Relaxed crystal structures

LuBi3O4Cl4 (Amm2), relaxed in r2SCAN+D4:
{"group": "Amm2", "cell": {"a": 3.809, "b": 7.733, "c": 14.984}, "sites": [["Lu", "2a", 0, 0, 0], ["Bi", "2a", 0, 0, 0.4966], ["Bi", "4e", 0.5, 0.2467, 0.1623], ["O", "2b", 0.5, 0, 0.0806], ["O", "2b", 0.5, 0, 0.5771], ["O", "4d", 0, 0.2501, 0.0768], ["Cl", "2a", 0, 0, 0.2591], ["Cl", "2a", 0, 0, 0.7516], ["Cl", "4e", 0.5, 0.2173, 0.9098]]}

LuBi2O4Cl (P4/mmm), relaxed in r2SCAN+D4:
{"group": "P4/mmm", "cell": {"a": 3.821, "c": 8.884}, "sites": [["Lu", "1a", 0, 0, 0], ["Bi", "2h", 0.5, 0.5, 0.2774], ["O", "4i", 0, 0.5, 0.1511], ["Cl", "1b", 0, 0, 0.5]]}

LuBiS3 (R3c), relaxed in r2SCAN+D4:
{"group": "R3c", "cell": {"a": 6.924, "c": 18.261}, "sites": [["Lu", "6a", 0, 0, 0], ["Bi", "6a", 0, 0, 0.2997], ["S", "18b", 0.05, 0.3548, 0.0706]]}

LuBiO3 (R3c), relaxed in r2SCAN+D4:
{"group": "R3c", "cell": {"a": 5.935, "c": 14.78}, "sites": [["Lu", "6a", 0, 0, 0], ["Bi", "6a", 0, 0, 0.2859], ["O", "18b", 0.0894, 0.3704, 0.0578]]}

LuBi3O6 (R3), relaxed in r2SCAN+D4:
{"group": "R3", "cell": {"a": 6.11, "c": 14.314}, "sites": [["Lu", "3a", 0, 0, 0], ["Bi", "3a", 0, 0, 0.5035], ["Bi", "3a", 0, 0, 0.2777], ["Bi", "3a", 0, 0, 0.7789], ["O", "9b", 0.0946, 0.3722, 0.057], ["O", "9b", 0.5924, 0.9246, 0.5522]]}

LuBi2ScO6 (R3), relaxed in r2SCAN+D4:
{"group": "R3", "cell": {"a": 5.837, "c": 14.561}, "sites": [["Lu", "3a", 0, 0, 0], ["Sc", "3a", 0, 0, 0.4976], ["Bi", "3a", 0, 0, 0.2841], ["Bi", "3a", 0, 0, 0.7834], ["O", "9b", 0.0939, 0.3722, 0.0605], ["O", "9b", 0.6433, 0.9071, 0.558]]}

LuBiI3Br3 (R3), relaxed in r2SCAN+D4:
{"group": "R3", "cell": {"a": 7.357, "c": 20.114}, "sites": [["Lu", "3a", 0, 0, 0.165], ["Bi", "3a", 0, 0, 0.842], ["Br", "9b", 0.3188, 0.3002, 0.0922], ["I", "9b", 0.3209, 0.9976, 0.2584]]}

Lu2BiSbO6 (R3), relaxed in r2SCAN+D4:
{"group": "R3", "cell": {"a": 6.05, "c": 15.256}, "sites": [["Lu", "3a", 0, 0, 0], ["Lu", "3a", 0, 0, 0.5045], ["Sb", "3a", 0, 0, 0.3059], ["Bi", "3a", 0, 0, 0.7981], ["O", "9b", 0.1363, 0.3752, 0.056], ["O", "9b", 0.6309, 0.8613, 0.5585]]}

LuYBi2O6 (R3), relaxed in r2SCAN+D4:
{"group": "R3", "cell": {"a": 5.983, "c": 14.839}, "sites": [["Lu", "3a", 0, 0, 0], ["Y", "3a", 0, 0, 0.5016], ["Bi", "3a", 0, 0, 0.2868], ["Bi", "3a", 0, 0, 0.7866], ["O", "9b", 0.087, 0.3694, 0.0567], ["O", "9b", 0.6229, 0.9128, 0.5576]]}

Lu2BiSbS6 (R3), relaxed in r2SCAN+D4:
{"group": "R3", "cell": {"a": 6.916, "c": 18.184}, "sites": [["Lu", "3a", 0, 0, 0], ["Lu", "3a", 0, 0, 0.5042], ["Sb", "3a", 0, 0, 0.3091], ["Bi", "3a", 0, 0, 0.8038], ["S", "9b", 0.0569, 0.3603, 0.07], ["S", "9b", 0.6434, 0.9531, 0.5714]]}

LaLuBi2O6 (R3), relaxed in r2SCAN+D4:
{"group": "R3", "cell": {"a": 6.124, "c": 14.788}, "sites": [["Lu", "3a", 0, 0, 0], ["La", "3a", 0, 0, 0.5119], ["Bi", "3a", 0, 0, 0.2881], ["Bi", "3a", 0, 0, 0.785], ["O", "9b", 0.0793, 0.367, 0.0539], ["O", "9b", 0.5998, 0.9211, 0.5555]]}

LuYBi2O6 (R3), relaxed in r2SCAN:
{"group": "R3", "cell": {"a": 6.005, "c": 14.96}, "sites": [["Lu", "3a", 0, 0, 0], ["Y", "3a", 0, 0, 0.5016], ["Bi", "3a", 0, 0, 0.2889], ["Bi", "3a", 0, 0, 0.7887], ["O", "9b", 0.0906, 0.3693, 0.0566], ["O", "9b", 0.6231, 0.9093, 0.5576]]}
